Relaxed structures from a DFT study of an O vacancy near the interface of amorphous HfO2 on amorphous InGaZn4O7

They can include metastable forms and reference structures, such as a clean host or a free molecule. Learned potentials proposed many of the starting structures, and made any amorphous part.

A periodic cell (Ga11Hf40In11O156Zn44), relaxed in r2SCAN:
262
Lattice="11 0 0 0 11 0 0 0 26.5684" pbc="T T T"
O 4.363 8.672 0.284
O 10.927 7.104 0.421
O 2.994 6.503 0.663
O 9.73 9.49 0.738
In 1.469 2.487 0.919
O 6.793 8.953 0.875
Zn 7.369 7.1 1.119
Zn 0.157 10.78 1.122
O 6.191 5.573 1.278
O 5.184 0.005 1.518
Zn 5.944 1.802 1.473
O 1.331 4.464 1.543
O 1.869 9.98 1.475
Zn 2.876 8.384 1.643
In 8.018 10.483 1.589
O 10.857 1.556 2.026
Zn 4.453 5.981 2.01
Zn 10.209 7.894 2.148
Zn 3.342 0.057 2.207
O 7.814 1.438 2.257
O 5.312 3.32 2.422
O 2.636 1.838 2.519
Zn 5.582 9.093 2.548
O 8.889 4.125 2.623
Zn 6.905 4.354 2.684
O 8.467 7.247 2.715
Ga 9.296 2.366 2.786
O 4.282 7.761 2.914
Zn 1.48 5.164 3.31
O 7.084 9.943 3.548
O 3.469 5.396 3.619
O 0.128 6.539 3.575
Zn 0.99 1.841 3.764
In 3.765 3.211 3.771
O 10.287 9.191 3.834
O 4.039 10.532 4.003
In 9.049 5.716 4.096
Zn 5.834 0.227 4.383
O 9.969 1.883 4.504
O 1.735 3.518 4.466
O 2.214 8.347 4.509
Zn 8.266 8.762 4.542
O 7.091 4.882 4.579
Ga 3.621 6.994 4.672
Ga 0.421 7.971 4.727
Zn 10.189 10.94 4.715
O 5.106 2.053 4.976
O 1.292 0.278 5.091
Ga 2.766 10.008 5.167
Zn 6.441 3.355 5.497
O 8.313 7.19 5.638
O 5.091 7.366 5.712
O 10.089 4.968 5.829
Zn 1.083 4.683 5.952
Zn 9.601 3.074 6.114
Zn 6.563 6.13 6.102
O 8.914 10.334 6.061
O 2.44 6.101 6.224
O 6.042 10.834 6.368
O 0.133 7.932 6.538
Ga 1.216 1.345 6.647
Zn 4.72 1.323 6.741
O 7.818 2.4 6.723
Zn 5.405 8.973 6.727
Ga 7.734 0.481 6.916
O 0.485 2.992 6.935
O 5.389 4.474 6.868
O 3.314 9.449 6.875
In 9.507 6.564 7.313
O 2.895 1.103 7.378
Zn 10.252 9.553 7.357
Zn 3.751 5.276 7.464
Zn 2.029 7.669 7.53
O 0.096 0.309 7.694
O 7.673 5.515 7.938
O 6.393 8.324 8.328
In 6.65 3.62 8.404
O 5.264 2.002 8.495
Ga 2.704 10.444 8.455
O 7.75 0.255 8.734
Zn 0.656 3.872 8.728
O 9.452 8.38 8.74
O 10.719 5.568 8.751
O 3.506 6.883 8.815
O 1.481 9.088 8.831
O 2.627 4.125 8.862
Zn 3.354 2.341 9.189
Ga 0.26 0.912 9.438
Zn 4.668 8.335 9.388
Zn 5.795 0.511 9.585
In 6.764 6.429 9.581
O 4.232 10.228 9.591
O 2.068 0.76 9.818
O 10.692 2.583 9.83
In 7.75 9.325 9.772
O 5.359 4.883 10.043
In 10.971 8.915 10.296
Zn 8.317 1.344 10.419
O 7.409 3.102 10.429
In 3.292 5.489 10.406
O 10.141 10.863 10.404
Ga 10.301 5.903 10.485
O 6.069 7.988 10.831
O 8.443 6.105 10.898
O 4.092 2.07 11.037
O 0.565 7.095 11.112
O 6.944 10.97 11.088
Zn 5.598 3.322 11.319
O 8.951 8.845 11.509
In 3.363 10.97 11.501
Zn 8.43 4.255 11.659
Zn 10.8 2.622 11.774
O 10.431 4.548 11.764
O 1.621 9.799 11.971
O 2.309 4.551 12.098
O 3.719 6.868 12.109
Zn 2.065 7.944 12.214
Zn 9.425 10.6 12.245
O 9.132 1.583 12.326
Zn 2.796 2.657 12.415
Zn 8.28 7.366 12.54
Ga 5.194 7.939 12.493
O 4.713 9.719 12.637
Zn 6.425 10.729 12.918
O 1.064 1.853 13
Zn 0.62 5.415 13.084
O 5.143 3.935 13.157
Zn 3.595 5.208 13.448
O 6.502 7.017 13.44
O 3.704 0.965 13.46
O 8.176 4.086 13.608
Zn 1.069 10.821 13.683
O 6.596 1.547 13.807
O 1.378 7.107 13.83
Ga 8.308 2.248 13.875
O 9.499 6.678 13.918
O 10.197 9.972 13.913
Zn 6.451 5.049 13.999
Zn 10.731 8.112 14.32
O 7.145 9.581 14.325
Hf 4.855 2.179 14.649
Zn 4.068 10.227 14.607
O 2.991 3.201 14.677
O 10.941 4.267 14.665
O 4.483 8.23 14.866
O 2.184 9.674 14.927
Hf 1.102 2.643 14.98
O 9.324 1.555 15.254
Hf 9.248 5.23 15.314
O 3.246 5.759 15.256
Hf 8.729 10.335 15.391
Hf 2.565 7.661 15.495
Hf 6.477 7.839 15.54
O 0.971 0.802 15.587
O 7.225 5.884 15.623
O 4.765 0.675 16.043
O 5.244 3.723 15.994
O 8.43 8.361 16.148
O 0.603 7.969 16.19
O 8.179 3.774 16.322
O 7.527 0.478 16.592
O 10.205 10.014 16.675
Hf 3.391 4.44 16.759
Hf 1.267 10.237 16.85
O 1.712 3.263 16.863
O 9.734 6.01 17.104
O 5.4 6.589 17.078
O 5.87 9.12 17.06
Hf 8.685 2.085 17.298
O 2.846 8.761 17.269
Hf 6.572 4.752 17.415
Hf 10.039 8.013 17.462
Hf 5.843 0.073 17.672
O 2.764 6.027 17.914
O 1.901 0.642 18.102
O 10.222 3.51 18.184
Hf 4.452 7.969 18.203
O 10.115 1.027 18.37
O 7.226 2.899 18.444
O 4.744 4.244 18.406
Hf 0.882 2.256 18.539
O 0.251 9.368 18.702
O 7.679 5.828 18.811
O 8.684 8.714 18.937
O 4.739 9.892 19.007
O 7.499 0.337 19.08
O 0.209 6.751 19.112
O 5.034 1.509 19.227
Hf 9.575 5.16 19.182
O 2.229 3.685 19.314
Hf 9.352 10.586 19.607
Hf 1.881 5.675 19.693
O 5.643 7.408 19.819
Hf 4.127 3.221 20.033
O 2.918 7.569 20.106
Hf 7.622 7.73 20.313
Hf 1.15 8.709 20.306
Hf 7.188 2.002 20.413
O 8.645 3.685 20.51
Hf 4.323 0.001 20.56
O 0.607 1.917 20.581
O 2.37 10.277 20.551
O 10.998 4.738 20.83
O 9.064 6.554 20.884
O 8.998 1.083 20.979
O 5.826 3.492 21.065
O 3.272 1.657 21.224
O 3.328 5.138 21.172
O 10.844 10.109 21.199
O 8.275 9.547 21.365
O 6.104 0.509 21.466
Hf 10.036 2.743 21.58
Hf 4.597 7.422 21.575
O 0.632 7.31 21.815
Hf 1.572 0.63 21.877
O 4.619 9.459 21.908
O 6.595 7.961 22.175
Hf 10.114 5.841 22.431
O 5.417 5.861 22.633
O 7.675 2.526 22.675
Hf 6.436 10.051 22.814
Hf 6.583 4.163 22.895
Hf 9.619 10.176 22.901
O 10.832 1.17 23.006
O 3.273 7.222 23.148
O 1.811 9.797 23.056
O 1.774 3.709 23.192
O 10.182 3.942 23.241
Hf 3.281 4.923 23.212
O 8.101 5.657 23.164
O 8.077 0.115 23.578
Hf 1.395 7.881 23.64
O 4.69 3.509 23.666
O 2.305 1.178 23.795
O 8.542 8.566 23.898
Hf 6.975 7.11 24.121
O 5.614 0.509 24.245
O 10.729 6.782 24.251
Hf 0.607 2.584 24.485
O 5.72 8.784 24.54
O 10.838 9.503 24.504
Hf 7.589 1.668 24.792
O 2.334 5.887 24.841
Hf 4.071 1.937 24.875
O 7.279 3.838 24.92
Hf 1.854 10.558 25.044
O 9.45 2.126 25.12
Zn 9.195 4.129 25.071
O 5.444 6.1 25.206
O 2.201 8.567 25.364
Hf 3.886 7.327 25.526
Hf 9.722 8.132 25.62
O 2.498 2.95 25.731
O 3.619 0.118 25.818
O 0.035 4.139 25.76
O 8.143 6.901 25.832
O 0.755 0.937 26.022
Hf 5.522 10.21 26.144
O 5.477 2.5 26.196
O 7.3 0.307 26.285
Zn 5.962 4.449 26.276
Hf 1.169 5.635 26.526

A periodic cell (Ga11Hf40In11O156Zn44, charge +2), relaxed in r2SCAN:
262
Lattice="11 0 0 0 11 0 0 0 26.5684" pbc="T T T"
O 4.361 8.697 0.311
O 10.936 7.126 0.432
O 2.993 6.531 0.686
O 9.729 9.505 0.761
In 1.459 2.495 0.91
O 6.803 8.964 0.867
Zn 7.378 7.108 1.111
Zn 0.177 10.78 1.099
O 6.195 5.582 1.302
O 5.185 0.012 1.54
Zn 5.948 1.811 1.466
O 1.333 4.468 1.552
Zn 2.862 8.386 1.639
O 1.843 9.972 1.607
In 8.011 10.501 1.579
O 10.861 1.559 2.044
Zn 4.455 6.012 2.01
Zn 10.207 7.91 2.139
Zn 3.342 0.065 2.212
O 7.821 1.437 2.297
O 2.637 1.855 2.516
O 5.349 3.309 2.478
Zn 5.578 9.1 2.505
O 8.902 4.125 2.658
Zn 6.922 4.372 2.694
O 8.471 7.256 2.733
Ga 9.306 2.365 2.798
O 4.284 7.78 2.942
Zn 1.491 5.171 3.31
O 7.078 9.941 3.546
O 3.475 5.408 3.634
O 0.133 6.536 3.598
Zn 1 1.843 3.757
In 3.764 3.217 3.758
O 10.277 9.193 3.859
O 4.021 10.568 4.028
In 9.057 5.723 4.107
Zn 5.825 0.216 4.376
O 9.978 1.884 4.523
O 1.749 3.518 4.482
O 2.209 8.349 4.549
Zn 8.258 8.741 4.504
O 7.102 4.886 4.604
Ga 3.629 7.015 4.671
Ga 0.415 7.974 4.738
Zn 10.182 10.942 4.729
O 5.089 2.059 4.991
O 1.284 0.289 5.1
Ga 2.756 10.02 5.175
Zn 6.418 3.361 5.486
O 8.306 7.197 5.646
O 10.08 4.971 5.841
O 5.073 7.364 5.755
Zn 1.075 4.687 5.959
Zn 9.589 3.08 6.119
Zn 6.557 6.137 6.105
O 8.908 10.36 6.077
O 2.419 6.103 6.247
O 6.039 10.842 6.367
O 0.111 7.937 6.544
Zn 4.704 1.311 6.74
Ga 1.202 1.355 6.651
O 7.802 2.414 6.724
Zn 5.393 8.986 6.748
Ga 7.722 0.494 6.929
O 0.477 3.001 6.937
O 5.369 4.479 6.863
O 3.314 9.474 6.882
In 9.49 6.577 7.319
O 2.881 1.122 7.379
Zn 10.239 9.562 7.371
Zn 3.747 5.301 7.475
Zn 2.013 7.674 7.538
O 0.086 0.319 7.694
O 7.64 5.529 7.945
O 6.378 8.343 8.347
In 6.603 3.646 8.413
O 5.255 2.007 8.483
Ga 2.686 10.456 8.456
O 7.734 0.268 8.739
Zn 0.653 3.879 8.737
O 10.697 5.564 8.732
O 9.43 8.382 8.739
O 3.503 6.898 8.829
O 1.455 9.101 8.81
O 2.621 4.14 8.859
Zn 3.339 2.352 9.191
Ga 0.244 0.918 9.441
Zn 4.655 8.351 9.434
Zn 5.765 0.539 9.612
In 6.753 6.452 9.595
O 4.213 10.243 9.583
O 2.053 0.77 9.812
O 10.68 2.59 9.816
In 7.738 9.342 9.785
O 5.355 4.886 10.008
In 10.97 8.929 10.311
Zn 8.291 1.349 10.425
O 7.387 3.113 10.399
In 3.289 5.499 10.417
O 10.12 10.864 10.389
Ga 10.289 5.91 10.469
O 6.053 7.98 10.85
O 8.434 6.111 10.876
O 4.092 2.075 11.021
O 0.562 7.095 11.072
O 6.919 10.972 11.082
Zn 5.589 3.337 11.332
O 8.945 8.851 11.497
In 3.336 10.97 11.506
Zn 8.418 4.263 11.646
O 10.417 4.548 11.732
Zn 10.78 2.625 11.769
O 1.593 9.778 11.921
O 2.292 4.555 12.048
O 3.709 6.86 12.095
Zn 2.062 7.937 12.202
Zn 9.418 10.61 12.246
O 9.101 1.589 12.299
Zn 2.776 2.652 12.404
Zn 8.278 7.379 12.542
Ga 5.169 7.93 12.546
O 4.7 9.716 12.59
Zn 6.39 10.74 12.922
O 1.04 1.817 12.958
O 5.139 3.965 13.138
Zn 0.576 5.426 13.073
O 3.704 0.936 13.439
O 6.522 7.014 13.427
Zn 3.528 5.154 13.492
O 8.159 4.085 13.573
Zn 1.049 10.824 13.669
O 6.559 1.57 13.775
O 1.373 7.097 13.802
Ga 8.279 2.249 13.864
O 9.518 6.66 13.88
O 10.193 9.962 13.893
Zn 6.445 5.061 13.988
Zn 10.726 8.105 14.322
O 7.143 9.585 14.301
O 2.962 3.198 14.493
Hf 4.824 2.191 14.643
O 10.923 4.248 14.627
Zn 4.065 10.23 14.591
O 4.492 8.209 14.77
Hf 1.109 2.649 14.95
O 2.177 9.677 14.879
O 9.303 1.532 15.216
Hf 9.242 5.225 15.3
O 3.192 5.746 15.299
Hf 8.726 10.328 15.381
Hf 2.568 7.674 15.457
Hf 6.478 7.836 15.54
O 0.968 0.811 15.567
O 7.224 5.879 15.612
O 4.752 0.673 16.021
O 5.175 3.726 16.002
O 8.432 8.352 16.13
O 0.613 7.966 16.168
O 8.169 3.755 16.277
O 7.522 0.466 16.583
O 10.21 10.011 16.663
O 1.769 3.258 16.811
Hf 1.274 10.245 16.831
Hf 3.393 4.502 16.871
O 5.846 9.113 17.035
O 9.743 6.009 17.072
O 5.384 6.587 17.056
O 2.869 8.776 17.216
Hf 8.689 2.077 17.27
Hf 6.584 4.746 17.403
Hf 10.055 8.009 17.454
Hf 5.83 0.062 17.654
O 2.83 6.104 18.004
O 1.897 0.658 18.079
O 10.237 3.518 18.131
Hf 4.425 7.942 18.21
O 10.119 1.037 18.358
O 7.237 2.893 18.416
O 4.792 4.271 18.443
Hf 0.89 2.274 18.516
O 0.287 9.361 18.678
O 7.693 5.818 18.775
O 8.704 8.711 18.931
O 4.73 9.89 18.999
O 7.493 0.329 19.07
O 0.199 6.741 19.091
O 5.044 1.525 19.226
O 2.257 3.737 19.249
Hf 9.585 5.158 19.154
Hf 9.35 10.595 19.587
Hf 1.865 5.699 19.756
O 5.655 7.415 19.821
Hf 4.138 3.24 20.05
O 2.924 7.601 20.14
Hf 7.632 7.748 20.317
Hf 1.163 8.746 20.309
Hf 7.192 2.004 20.387
Hf 4.333 0.016 20.546
O 8.66 3.677 20.469
O 2.373 10.316 20.531
O 0.609 1.947 20.561
O 0.01 4.744 20.82
O 9.055 6.545 20.883
O 8.997 1.078 20.971
O 5.842 3.492 21.072
O 3.277 1.68 21.214
O 3.333 5.138 21.192
O 10.842 10.121 21.182
O 8.279 9.551 21.362
O 6.11 0.526 21.469
Hf 10.022 2.746 21.574
Hf 4.61 7.441 21.579
O 0.666 7.288 21.798
Hf 1.576 0.662 21.853
O 4.621 9.478 21.907
O 6.599 7.979 22.188
Hf 10.127 5.85 22.419
O 5.434 5.873 22.647
O 7.727 2.555 22.672
Hf 6.431 10.068 22.812
Hf 6.59 4.166 22.897
Hf 9.624 10.196 22.887
O 10.839 1.181 22.998
O 1.8 9.803 23.021
O 1.782 3.743 23.199
O 10.197 3.954 23.233
Hf 3.3 4.943 23.234
O 8.115 5.659 23.191
O 3.293 7.235 23.164
O 8.079 0.125 23.578
Hf 1.41 7.892 23.627
O 4.699 3.518 23.675
O 2.31 1.199 23.78
O 8.54 8.582 23.908
Hf 6.98 7.12 24.121
O 10.738 6.807 24.245
O 5.615 0.532 24.264
Hf 0.611 2.619 24.473
O 10.839 9.532 24.504
O 5.704 8.797 24.558
Hf 7.622 1.68 24.782
Hf 4.069 1.955 24.886
O 7.269 3.827 24.932
O 2.347 5.913 24.862
Zn 9.189 4.159 25.047
Hf 1.844 10.582 24.999
O 9.473 2.144 25.12
O 5.446 6.121 25.228
O 2.211 8.602 25.353
Hf 3.894 7.359 25.528
Hf 9.731 8.145 25.606
O 2.473 2.968 25.725
O 3.604 0.13 25.826
O 0.027 4.167 25.761
O 8.155 6.91 25.84
O 0.764 0.933 26.04
Hf 5.511 10.233 26.136
O 5.411 2.547 26.247
O 7.279 0.36 26.309
Zn 5.949 4.469 26.275
Hf 1.17 5.647 26.531

A periodic cell (Ga11Hf40In11O156Zn44, charge +2), relaxed in r2SCAN:
262
Lattice="11 0 0 0 11 0 0 0 26.5684" pbc="T T T"
O 4.372 8.765 0.448
O 0.034 7.124 0.504
O 2.981 6.532 0.767
O 9.73 9.488 0.815
In 1.419 2.522 0.897
O 6.824 8.995 0.864
Zn 7.382 7.137 1.147
Zn 0.185 10.776 1.069
O 6.21 5.6 1.34
Zn 5.943 1.86 1.47
O 1.353 4.505 1.498
O 5.2 0.06 1.564
O 1.843 9.958 1.602
In 8.013 10.529 1.593
Zn 2.852 8.384 1.809
O 10.847 1.554 2.038
Zn 4.483 5.967 2.098
Zn 3.341 0.082 2.175
Zn 10.233 7.919 2.189
O 7.806 1.454 2.331
O 2.623 1.863 2.488
O 5.357 3.342 2.526
Zn 5.57 9.104 2.485
O 8.923 4.13 2.668
Zn 6.949 4.378 2.714
Ga 9.307 2.366 2.811
O 8.485 7.259 2.76
O 4.316 7.749 3.003
Zn 1.488 5.167 3.265
O 0.139 6.522 3.629
O 7.079 9.931 3.55
Zn 0.995 1.821 3.743
O 3.462 5.388 3.672
In 3.745 3.195 3.763
O 10.292 9.179 3.893
O 4.011 10.558 4.004
In 9.073 5.718 4.128
Zn 5.817 0.205 4.361
O 9.979 1.871 4.529
O 1.724 3.509 4.456
O 2.214 8.337 4.533
Zn 8.254 8.725 4.503
O 7.127 4.874 4.628
Ga 3.623 6.985 4.723
Zn 10.181 10.933 4.74
Ga 0.425 7.958 4.769
O 5.078 2.04 4.992
O 1.292 0.282 5.098
Ga 2.76 10.011 5.166
Zn 6.409 3.343 5.474
O 8.32 7.193 5.665
O 5.07 7.331 5.803
Zn 1.078 4.671 5.94
O 10.087 4.959 5.864
Zn 9.591 3.066 6.123
Zn 6.577 6.124 6.124
O 8.912 10.352 6.09
O 2.421 6.092 6.245
O 6.041 10.823 6.361
O 0.129 7.925 6.572
Ga 1.21 1.337 6.653
Zn 4.709 1.288 6.74
O 7.803 2.4 6.724
Zn 5.407 8.973 6.751
Ga 7.719 0.481 6.935
O 0.484 2.982 6.931
O 5.383 4.459 6.862
O 3.309 9.463 6.875
In 9.503 6.563 7.339
O 2.888 1.11 7.389
Zn 10.229 9.549 7.38
Zn 3.765 5.288 7.458
Zn 2.014 7.657 7.557
O 0.114 0.286 7.701
O 7.657 5.511 7.956
O 6.397 8.324 8.348
In 6.626 3.624 8.403
O 5.274 1.991 8.472
Ga 2.689 10.436 8.459
O 7.744 0.254 8.746
Zn 0.655 3.864 8.727
O 2.628 4.116 8.836
O 10.72 5.561 8.754
O 3.515 6.878 8.81
O 9.441 8.364 8.753
O 1.48 9.072 8.843
Zn 3.348 2.33 9.178
Ga 0.256 0.894 9.446
Zn 4.667 8.328 9.419
Zn 5.764 0.535 9.624
In 6.771 6.433 9.606
O 4.224 10.217 9.581
O 2.061 0.741 9.823
O 10.689 2.569 9.804
In 7.746 9.329 9.792
O 5.364 4.872 10.003
In 10.982 8.903 10.327
Zn 8.297 1.328 10.44
O 7.409 3.1 10.395
In 3.29 5.475 10.381
O 10.137 10.84 10.399
Ga 10.302 5.896 10.493
O 6.061 7.972 10.845
O 8.447 6.097 10.894
O 4.122 2.034 10.99
O 0.569 7.079 11.115
O 6.917 10.954 11.085
Zn 5.606 3.304 11.301
O 8.947 8.836 11.506
In 3.351 10.932 11.499
Zn 8.424 4.25 11.662
O 10.431 4.529 11.744
Zn 10.791 2.61 11.753
O 2.323 4.504 12.027
O 1.613 9.747 11.955
O 3.716 6.854 12.055
O 9.124 1.566 12.309
Zn 2.055 7.903 12.282
Zn 9.446 10.588 12.261
Zn 2.804 2.618 12.393
Ga 5.185 7.91 12.53
Zn 8.295 7.368 12.571
O 4.707 9.69 12.634
O 1.064 1.818 12.934
Zn 6.421 10.702 12.928
O 5.133 3.901 13.108
Zn 0.586 5.38 13.107
O 3.685 0.935 13.399
Zn 3.603 5.194 13.352
O 6.514 6.977 13.423
O 8.156 4.068 13.581
Zn 1.097 10.72 13.696
O 6.612 1.523 13.783
Ga 8.322 2.239 13.886
O 9.524 6.662 13.917
O 1.405 7.016 13.871
O 10.206 9.92 13.906
Zn 6.433 5 14.012
O 7.186 9.547 14.292
Zn 10.778 8.069 14.377
Hf 4.847 2.131 14.6
O 10.899 4.224 14.628
Zn 4.046 10.155 14.622
O 2.947 3.114 14.691
O 4.497 8.16 14.835
Hf 1.012 2.544 14.926
O 2.197 9.536 14.924
O 9.409 1.567 15.229
O 3.341 5.668 15.154
Hf 9.255 5.229 15.341
Hf 8.756 10.309 15.392
O 1.03 0.69 15.513
Hf 6.484 7.825 15.523
O 7.224 5.87 15.606
Hf 2.594 7.514 15.596
O 5.241 3.666 15.928
O 4.747 0.64 15.989
O 0.63 7.918 16.234
O 8.442 8.35 16.153
O 8.174 3.758 16.28
O 7.537 0.508 16.527
Hf 3.33 4.304 16.618
O 10.241 9.977 16.66
O 1.577 3.206 16.779
Hf 1.309 10.184 16.852
O 5.905 9.184 17.014
O 9.761 6.006 17.125
O 5.435 6.656 17.077
Hf 8.668 2.099 17.293
O 2.919 8.781 17.26
Hf 6.538 4.762 17.382
Hf 10.033 8.012 17.478
Hf 5.859 0.136 17.644
O 2.634 6.048 17.565
O 1.887 0.638 18.082
Hf 4.551 8.082 18.181
O 10.116 1.004 18.3
O 10.15 3.502 18.253
O 4.659 4.282 18.305
O 7.176 2.914 18.4
Hf 0.843 2.249 18.508
O 7.65 5.785 18.747
O 0.29 9.326 18.714
O 8.699 8.746 18.95
O 7.497 0.385 19.027
O 4.83 9.941 19.026
O 5.024 1.53 19.197
O 2.197 3.716 19.151
Hf 9.505 5.15 19.246
O 0.243 6.721 19.212
Hf 1.988 5.74 19.417
Hf 9.346 10.649 19.603
O 5.65 7.444 19.851
O 2.923 7.569 19.947
Hf 4.079 3.267 19.974
Hf 7.148 2.048 20.368
Hf 7.613 7.831 20.358
Hf 1.117 8.71 20.361
Hf 4.295 0.049 20.548
O 8.536 3.718 20.541
O 0.563 2.008 20.562
O 2.367 10.275 20.552
O 8.953 1.182 20.907
O 8.934 6.543 20.897
O 5.778 3.531 21.049
O 10.825 4.779 20.979
O 3.325 5.028 21.004
O 10.826 10.256 21.125
O 3.225 1.706 21.15
O 6.082 0.537 21.448
O 8.29 9.578 21.381
Hf 9.992 2.815 21.606
Hf 4.576 7.497 21.561
Hf 1.515 0.686 21.82
O 0.18 7.677 21.985
O 4.572 9.505 21.958
O 6.581 8.028 22.231
Hf 9.99 5.913 22.495
O 2.859 7.076 22.593
O 7.594 2.51 22.715
O 5.272 5.944 22.712
Hf 6.424 10.13 22.817
Hf 6.5 4.166 22.892
Hf 9.729 10.003 22.902
O 10.818 1.226 22.987
O 1.636 9.847 23.001
Hf 3.196 4.962 23.057
O 1.671 3.78 23.177
O 7.989 5.647 23.188
O 10.083 3.983 23.319
O 4.62 3.565 23.643
O 8.182 10.967 23.635
Hf 1.394 7.86 23.658
O 2.304 1.22 23.755
O 8.77 8.348 23.836
Hf 6.997 7.165 24.164
O 5.658 0.588 24.256
O 10.884 6.667 24.447
Hf 0.558 2.614 24.471
O 5.819 8.878 24.6
Hf 7.659 1.634 24.716
O 10.91 9.478 24.674
O 2.505 6.013 24.82
Hf 4.028 2.036 24.908
O 7.232 3.776 24.957
Hf 1.873 10.602 24.953
O 9.489 2.104 25.132
Zn 9.142 4.11 25.128
O 2.518 8.661 25.146
O 5.542 6.202 25.314
O 2.408 3.028 25.694
Hf 9.8 8.078 25.701
O 3.624 0.19 25.817
O 10.98 4.126 25.829
Hf 3.955 7.337 25.758
O 8.173 6.923 25.89
O 0.788 0.926 26.042
Hf 5.515 10.295 26.155
O 7.249 0.437 26.342
O 5.266 2.641 26.32
Zn 5.961 4.492 26.299
Hf 1.179 5.629 26.42
